Relaxed surfaces of Cu5As2O10 (P-1)

Miller indices refer to the conventional cell with roughly a = 5.1 Å, b = 6.3 Å, c = 6.3 Å, alpha = 100.6°, beta = 96.4°, gamma = 95.2°. A slab's termination, or an adsorbate's site, needn't be the most stable one. Unless it was free, the lattice is the bulk crystal's, which may come from another functional.

A (110) slab (8 As, 20 Cu and 40 O atoms), relaxed in r2SCAN:
68
Lattice="6.2999 0 0 0.5902 8.4028 0 0 0 28.0729" pbc="T T F"
O 6.395 7.566 6.749
O 1.669 0.605 6.957
O 6.175 2.864 7.001
Cu 5.997 0.997 7.074
Cu 1.696 7.096 7.449
O 1.324 5.166 7.788
Cu 4.948 7.086 7.801
O 4.233 0.623 7.976
O 2.836 2.971 8.042
O 5.009 5.129 8.025
As 2.7 1.338 8.115
As 6.351 4.079 8.118
Cu 3.134 4.823 8.318
O 3.223 6.749 8.501
O 2.023 0.864 9.624
O 6.473 3.483 9.705
Cu 2.4 7.365 10.116
Cu 0.913 1.923 10.794
O 2.433 5.585 10.805
O 5.549 6.136 10.989
Cu 5.729 4.297 11.412
O 1.14 8.13 11.411
O 4.127 0.179 11.842
O 5.929 2.523 12.017
As 5.977 7.433 11.956
Cu 4.102 2.127 12.225
O 2.237 1.814 12.312
As 2.755 5.228 12.417
O 4.029 4.093 12.506
Cu 2.956 8.4 12.881
O 1.341 4.497 13.073
O 3.166 6.554 13.38
Cu 1.053 2.492 13.62
O 6.221 7.061 13.595
O 1.36 0.739 14.481
Cu 6.532 5.309 14.457
O 4.417 1.247 14.697
O 6.243 3.303 15.005
Cu 5.217 7.804 15.196
O 3.556 3.708 15.571
As 4.829 2.572 15.66
O 5.347 5.987 15.765
Cu 3.481 5.674 15.851
As 1.605 0.367 16.121
O 1.653 5.276 16.057
O 3.456 7.621 16.234
Cu 1.852 3.502 16.662
O 0.733 8.072 16.666
O 2.034 1.665 17.087
O 5.152 2.215 17.272
Cu 6.67 5.875 17.283
Cu 5.186 0.434 17.962
O 1.116 4.323 18.373
O 5.56 6.932 18.455
O 4.367 1.054 19.575
Cu 4.456 2.982 19.758
O 2.581 2.675 20.049
As 1.24 3.726 19.96
As 4.89 6.463 19.968
O 4.758 4.831 20.068
O 3.356 7.179 20.104
Cu 2.642 0.717 20.276
O 6.267 2.636 20.284
Cu 5.894 0.707 20.627
Cu 1.593 6.808 21.005
O 1.419 4.939 21.078
O 5.923 7.202 21.121
O 1.195 0.239 21.328

A (111) slab (16 As, 40 Cu and 80 O atoms), relaxed in r2SCAN:
136
Lattice="8.4235 0 0 -2.3725 15.9717 0 0 0 26.9682" pbc="T T F"
O 0.527 7.398 7.027
O 3.553 15.384 7.027
O 4.686 7.056 8.47
As 1.107 7.2 8.519
O -0.712 15.042 8.47
As 4.133 15.186 8.519
O 2.056 5.734 8.747
O 5.081 13.72 8.747
O 5.477 2.356 8.759
O 0.079 10.342 8.759
O 3.055 1.093 8.922
O 6.081 9.079 8.921
O 7.61 0.42 9.146
Cu 1.116 0.743 9.056
Cu 3.98 5.502 9.143
Cu 6.449 7.076 9.089
O 2.212 8.406 9.146
Cu 4.142 8.729 9.056
Cu -1.418 13.488 9.143
Cu 1.051 15.061 9.089
Cu 7.177 2.306 9.442
Cu 1.232 4.176 9.407
Cu 1.779 10.292 9.442
Cu 4.258 12.162 9.407
As 4.088 2.208 9.661
O 0.581 2.473 9.687
O -0.143 7.04 9.708
As -1.31 10.194 9.661
O 3.607 10.459 9.687
O 2.882 15.026 9.708
O 3.356 3.747 9.805
O 6.381 11.732 9.805
O 5.84 5.273 9.884
O 0.442 13.259 9.884
O 4.379 1.718 11.271
O 1.072 4.611 11.308
O -1.019 9.704 11.271
O 4.097 12.597 11.308
O 6.91 3.317 11.425
O 1.512 11.303 11.425
As 6.096 4.848 11.51
O 4.975 7.909 11.549
As 0.698 12.833 11.509
O -0.423 15.895 11.549
O 2.585 6.574 11.805
O 5.611 14.56 11.805
Cu 0.5 2.923 11.895
Cu 2.904 4.563 11.869
Cu 0.617 6.336 11.933
Cu 3.526 10.909 11.895
Cu 5.93 12.549 11.869
Cu 3.642 14.322 11.933
Cu 6.807 7.984 12.088
Cu 1.409 15.97 12.088
Cu 6.139 1.662 12.181
Cu 0.741 9.648 12.181
O 7.098 5.984 12.275
O 1.7 13.97 12.275
O 4.72 4.675 12.452
As 3.605 7.738 12.502
O -0.678 12.661 12.452
As -1.792 15.724 12.502
O 8.173 1.258 12.55
O 2.775 9.244 12.551
O 0.159 7.962 12.744
O 3.184 15.948 12.744
O 2.224 2.894 12.864
O 5.25 10.88 12.864
O 3.946 7.296 14.104
O -1.452 15.282 14.104
O 6.012 2.228 14.224
O 0.614 10.214 14.224
O 3.395 0.946 14.418
O 6.421 8.932 14.418
As 2.565 2.452 14.467
O 1.451 5.515 14.516
As 5.591 10.438 14.466
O 4.476 13.501 14.516
O 7.496 4.206 14.694
O 2.098 12.192 14.694
Cu 5.43 0.542 14.787
Cu 0.032 8.528 14.787
Cu 7.786 2.206 14.88
Cu 2.388 10.192 14.88
Cu 5.554 3.854 15.035
Cu 0.156 11.84 15.035
Cu 3.266 5.627 15.099
Cu 5.67 7.267 15.074
Cu 6.292 13.612 15.099
Cu 0.272 15.253 15.074
O 3.585 3.616 15.163
O 6.61 11.602 15.163
O 1.195 2.281 15.419
O 4.221 10.267 15.419
As 0.075 5.342 15.459
O -0.74 6.873 15.543
As 3.1 13.328 15.459
O 2.286 14.859 15.543
O 7.189 0.486 15.697
O 5.099 5.579 15.661
O 1.792 8.472 15.697
O -0.299 13.565 15.661
O 0.331 4.917 17.084
O 3.356 12.903 17.084
O 2.815 6.443 17.164
O 5.84 14.429 17.164
O 6.314 3.15 17.261
O 5.589 7.717 17.281
As 2.082 7.982 17.307
O 0.916 11.136 17.261
O 0.191 15.703 17.281
As 5.107 15.968 17.307
Cu -1.007 7.884 17.527
Cu 2.019 15.87 17.526
Cu 4.938 6.014 17.561
Cu -0.46 14 17.561
O 3.958 1.784 17.822
Cu 2.19 4.688 17.825
O -1.44 9.77 17.822
Cu 5.216 12.674 17.825
Cu 2.029 1.461 17.912
Cu -0.278 3.114 17.879
Cu 5.054 9.447 17.912
Cu 2.747 11.1 17.879
O 0.09 1.111 18.047
O 3.115 9.097 18.047
O 4.114 4.456 18.221
O 0.694 7.834 18.21
O -1.283 12.441 18.221
O 3.719 15.819 18.21
As 5.063 2.99 18.45
As -0.335 10.976 18.45
O 1.484 3.134 18.498
O 4.51 11.119 18.498
O 5.643 2.792 19.941
O 0.245 10.778 19.941

A (1-10) slab (8 As, 20 Cu and 40 O atoms), relaxed in r2SCAN:
68
Lattice="6.2999 0 0 -1.6846 7.5285 0 0 0 30.8575" pbc="T T F"
O -0.436 3.009 7.102
Cu 4.089 3.33 7.54
O 2.296 2.641 7.648
As 0.803 3.398 8.193
O 1.155 5.015 8.255
Cu 3.024 1.279 8.846
O 4.258 4.785 8.787
O 0.087 7.418 8.891
Cu 0.031 0.094 9.321
O 4.47 0.265 9.509
O 0.435 2.62 9.667
Cu 1.242 6.202 9.744
O 3.579 2.6 10.329
As 3.866 4.271 10.344
O 2.429 5.038 10.875
Cu 4.625 1.153 11.19
O 4.566 7.506 11.306
Cu 0.578 3.432 11.392
O 5.181 4.593 11.378
O 0.998 7.084 11.671
As 1.279 0.292 12.329
O 1.564 1.958 12.391
Cu 2.129 5.899 12.747
O 4.811 1.931 12.936
O 0.721 4.321 13.053
Cu 5.18 4.54 13.367
O 3.325 4.753 13.649
O -0.737 7.132 13.826
Cu 1.945 3.205 13.922
O 2.435 7.096 14.325
As 4.425 1.235 14.416
O 2.991 1.966 15.002
Cu 3.453 5.645 15.312
O 5.161 4.543 15.363
Cu 1.119 0.418 15.547
O 5.71 1.52 15.496
O 1.581 4.096 15.857
As 0.147 4.827 16.444
O 0.453 6.495 16.534
Cu 2.627 2.857 16.937
O 3.625 6.46 17.033
O 1.247 1.31 17.21
Cu 5.692 1.523 17.492
O 3.851 1.742 17.806
O -0.238 4.132 17.924
Cu 2.443 0.164 18.113
O 3.009 4.105 18.468
As 3.293 5.771 18.53
O 1.889 6.507 19.188
O 5.691 1.469 19.481
Cu 3.995 2.631 19.468
O 4.622 6.085 19.553
Cu -0.052 4.91 19.669
O 2.143 1.025 19.984
As 0.706 1.792 20.515
O 0.994 3.463 20.53
Cu 1.646 7.39 21.115
O 4.137 3.443 21.193
O 0.102 5.798 21.351
Cu 4.541 5.969 21.538
Cu 1.549 4.784 22.013
O 2.8 6.173 21.968
O 0.314 1.278 22.072
O 3.418 1.048 22.605
As 3.769 2.665 22.667
O 2.277 3.422 23.211
Cu 0.483 2.733 23.319
O 5.008 3.055 23.757

A (110) slab (12 As, 30 Cu and 60 O atoms), relaxed in r2SCAN with the first 42 atoms held:
102
Lattice="6.2999 0 0 0.5902 8.4028 0 0 0 35.4748" pbc="T T F"
O 1.352 4.517 13.066
O 3.17 6.563 13.393
O 6.231 7.095 13.547
Cu 0.991 2.442 13.601
O 1.358 0.697 14.526
Cu 6.598 5.349 14.472
O 4.419 1.229 14.68
O 6.237 3.274 15.006
Cu 5.217 7.79 15.157
O 3.518 3.686 15.516
As 4.801 2.572 15.619
O 5.372 5.996 15.738
Cu 3.521 5.653 15.887
O 1.67 5.31 16.036
As 1.651 0.331 16.155
O 3.524 7.619 16.258
Cu 1.824 3.515 16.617
O 0.805 8.031 16.767
O 2.033 1.674 17.094
O 5.094 2.206 17.248
Cu 0.443 5.956 17.302
Cu 5.461 0.46 18.173
O 0.81 4.211 18.227
O 3.872 4.742 18.381
O 5.69 6.788 18.707
Cu 4.08 2.901 18.858
O 2.97 7.2 19.217
As 4.253 6.085 19.32
O 4.234 1.107 19.439
Cu 2.383 0.764 19.588
O 0.532 0.421 19.737
As 1.104 3.845 19.855
O 2.387 2.73 19.959
Cu 1.277 7.029 20.318
O 5.967 3.142 20.468
O 1.485 5.188 20.794
O 4.547 5.72 20.949
Cu 5.606 1.067 21.003
Cu 4.914 3.974 21.874
O 6.563 7.724 21.927
O 3.324 8.256 22.082
O 4.552 1.899 22.408
O 6.411 7.572 6.746
O 1.684 0.61 6.949
O 6.194 2.87 7.006
Cu 6.013 1.002 7.072
Cu 1.713 7.106 7.447
O 1.335 5.178 7.803
Cu 4.964 7.094 7.798
O 4.249 0.632 7.971
O 2.858 2.984 7.993
O 5.021 5.135 8.023
As 2.717 1.354 8.1
As 6.363 4.086 8.122
Cu 3.147 4.832 8.315
O 3.239 6.759 8.498
O 2.041 0.893 9.613
O 6.484 3.491 9.711
Cu 2.413 7.388 10.105
Cu 0.906 1.925 10.782
O 2.441 5.614 10.805
O 5.548 6.142 10.964
Cu 5.743 4.313 11.423
O 1.121 8.163 11.358
O 4.106 0.191 11.807
As 5.969 7.454 11.914
O 5.927 2.529 12.023
Cu 4.086 2.135 12.218
O 2.219 1.803 12.325
As 2.761 5.245 12.415
O 4.03 4.101 12.487
Cu 2.959 8.399 12.896
Cu 3.534 6.42 22.578
O 1.874 2.316 22.988
As 3.143 1.171 23.059
O 3.685 4.614 23.149
Cu 1.818 4.282 23.257
O 6.277 3.888 23.451
As 0.526 7.365 23.561
O 1.798 6.226 23.668
Cu 0.162 2.103 24.052
O 5.374 6.657 24.116
O 0.356 0.274 24.511
O 3.463 0.803 24.67
Cu 4.999 4.492 24.692
Cu 4.082 7.431 25.369
O 5.725 2.928 25.765
O 3.865 5.524 25.863
O 3.256 8.06 26.976
Cu 2.758 1.585 27.159
As 5.843 2.33 27.353
As 3.19 5.063 27.376
O 0.885 1.281 27.453
O 3.048 3.432 27.482
O 1.657 5.784 27.505
O 4.571 1.239 27.668
Cu 1.532 7.725 27.676
Cu 4.783 7.714 28.027
Cu 6.193 5.413 28.403
O 6.011 3.546 28.471
O 4.222 5.807 28.527
O 6.385 7.247 28.727
